Crystal record: V8SeS3 (I4mm)

This crystal was modelled from V2Se (P4/nmm; itself a constructed crystal) by replacing 75% of the Se by S in an ordered pattern.

How was it computed?
We optimised the atoms and lattice with plane-wave r2SCAN+D3(BJ) in VASP, keeping the symmetry. For comparison we relaxed it with rev-vdW-DF2 (VASP).

Computing times, on virtual CPUs of a shared Intel Xeon server
Method | k-points | One run
r2SCAN+D3(BJ) (VASP) | 8×8×8 | not given
r2SCAN+D3(BJ) (GPAW) | 8×8×8 | 24 min on 8 CPUs
rev-vdW-DF2 (VASP) | 8×8×8 | not given
MS-PBEl (VASP) | 8×8×8 | not given
PBEsol+DMFT (w2dynamics) | 8×8×8 | not given
One run is the wall time to compute the 12-atom cell from scratch, at fixed geometry with those k-points, plus any analysis of its bands, orbitals and charges, which differs between methods. DMFT's k-points and times are for primitive cells, which can have fewer atoms, and one run covers its bands and all the iterations of its loop.

The density of states is a broadened average over interpolated bands, and can be 20% or more from the value at the Fermi level itself.

Where are the atoms?
The crystal is tetragonal (I4mm). Its primitive cell in extended XYZ format, in Å:
12
Lattice="0 -3.0768 3.0768 0 -3.0768 -3.0768 9.107 3.0768 0" pbc="T T T"
V 0.694 -4.615 0
V 0.694 -1.538 0
V 8.421 0 1.538
V 8.45 0 -1.538
V 6.942 1.538 0
V 6.942 -1.538 0
V 2.217 -3.077 -1.538
V 2.222 -3.077 1.538
S 3.158 -4.615 0
S 3.158 -1.538 0
S 6.009 0 -1.538
Se 5.736 0 1.538

What does the calculation predict?
Method | Volume per atom (Å³) | Density of states within 0.4 eV of E_F (states/eV per atom)
r2SCAN+D3(BJ) | 14.37 | 0.70
rev-vdW-DF2 | 14.57 | 0.77

It has no band gap in r2SCAN+D3(BJ), and the states at the Fermi level are mainly V d. Dynamical mean-field theory (PBEsol+DMFT in w2dynamics; U = 4.9 eV and J = 0.64 eV on V d; a static U of 3 eV on S p and 3 eV on Se p) describes the paramagnet at 600 K. Such results depend on U and J, and some true Mott insulators stay metals. The paramagnet is a Fermi liquid. It has a mass enhancement of 1.3 and no large unscreened d moment.